Relaxed structures: Pnnm RuP2(010) on Fm-3m RbI(110)

5 cells of RuP2(010) on 2 of RbI(110), with [100] along [1-10]; the film is strained by +1.3% and +1.3% in the plane and −0.3% along its normal. The learned potential PET-MAD placed the film on the substrate, for up to three pairs of terminations. DFT then relaxed up to 6 Å on each side of the interface, with the rest of the substrate held and the rest of the film rigid, and the same atoms of each slab alone.

The strained slab of Pnnm RuP2(010) alone (80 P and 40 Ru atoms), relaxed in r2SCAN+rVV10:
120
Lattice="5.1726 0 0 0 14.6303 0 0 0 35.84" pbc="T T F"
P 2.649 2.923 6.898
P 2.65 5.849 6.898
P 2.649 8.775 6.898
P 2.649 11.701 6.898
P 2.649 14.627 6.898
Ru 0.972 1.46 7.779
Ru 0.972 4.386 7.779
Ru 0.972 7.312 7.779
Ru 0.972 10.238 7.779
Ru 0.972 13.164 7.779
P 4.336 2.923 8.368
P 4.336 5.849 8.368
P 4.336 8.775 8.368
P 4.336 11.701 8.368
P 4.336 14.627 8.368
P 1.746 1.46 9.844
P 1.746 4.386 9.844
P 1.746 7.312 9.844
P 1.746 10.238 9.844
P 1.746 13.164 9.844
Ru 3.484 2.923 10.589
Ru 3.484 5.849 10.589
Ru 3.484 8.775 10.589
Ru 3.484 11.702 10.589
Ru 3.484 14.628 10.589
P 0.034 1.46 11.317
P 0.034 4.386 11.317
P 0.034 7.312 11.317
P 0.034 10.238 11.317
P 0.034 13.164 11.317
P 2.641 0 12.776
P 2.641 2.926 12.776
P 2.641 5.852 12.776
P 2.641 8.778 12.776
P 2.641 11.704 12.776
Ru 0.904 1.458 13.512
Ru 0.904 4.384 13.512
Ru 0.904 7.311 13.512
Ru 0.904 10.236 13.512
Ru 0.904 13.163 13.512
P 4.338 2.923 14.249
P 4.338 5.849 14.249
P 4.338 8.775 14.249
P 4.338 11.701 14.249
P 4.338 14.627 14.249
P 1.751 1.463 15.712
P 1.751 4.389 15.712
P 1.751 7.316 15.712
P 1.751 10.242 15.712
P 1.751 13.168 15.712
Ru 3.488 2.924 16.451
Ru 3.488 5.85 16.451
Ru 3.488 8.776 16.451
Ru 3.488 11.702 16.451
Ru 3.488 14.628 16.451
P 0.056 1.462 17.184
P 0.056 4.388 17.184
P 0.056 7.314 17.184
P 0.056 10.24 17.184
P 0.056 13.166 17.184
P 2.641 0 18.651
P 2.641 2.926 18.651
P 2.641 5.852 18.651
P 2.641 8.778 18.651
P 2.641 11.704 18.651
Ru 0.904 1.458 19.387
Ru 0.904 4.384 19.387
Ru 0.904 7.311 19.387
Ru 0.904 10.236 19.387
Ru 0.904 13.163 19.387
P 4.338 2.923 20.125
P 4.338 5.849 20.125
P 4.338 8.775 20.125
P 4.338 11.701 20.125
P 4.338 14.627 20.125
P 1.751 1.463 21.587
P 1.751 4.389 21.587
P 1.751 7.316 21.587
P 1.751 10.242 21.587
P 1.751 13.168 21.587
Ru 3.488 2.924 22.326
Ru 3.488 5.85 22.326
Ru 3.488 8.776 22.326
Ru 3.488 11.702 22.326
Ru 3.488 14.628 22.326
P 0.056 1.462 23.059
P 0.056 4.388 23.059
P 0.056 7.314 23.059
P 0.056 10.24 23.059
P 0.056 13.166 23.059
P 2.631 0.002 24.529
P 2.631 2.928 24.529
P 2.631 5.854 24.529
P 2.631 8.78 24.529
P 2.631 11.706 24.529
Ru 0.906 1.463 25.239
Ru 0.906 4.389 25.239
Ru 0.906 7.315 25.239
Ru 0.906 10.241 25.239
Ru 0.906 13.167 25.239
P 4.344 -0.001 25.996
P 4.344 2.925 25.996
P 4.344 5.851 25.996
P 4.344 8.777 25.996
P 4.344 11.704 25.996
P 1.787 1.465 27.452
P 1.787 4.391 27.452
P 1.787 7.317 27.452
P 1.787 10.243 27.452
P 1.787 13.169 27.452
Ru 3.536 2.923 28.09
Ru 3.536 5.849 28.09
Ru 3.536 8.775 28.09
Ru 3.536 11.701 28.09
Ru 3.536 14.627 28.09
P 0.064 1.468 28.855
P 0.064 4.394 28.855
P 0.064 7.32 28.855
P 0.064 10.246 28.855
P 0.064 13.172 28.855
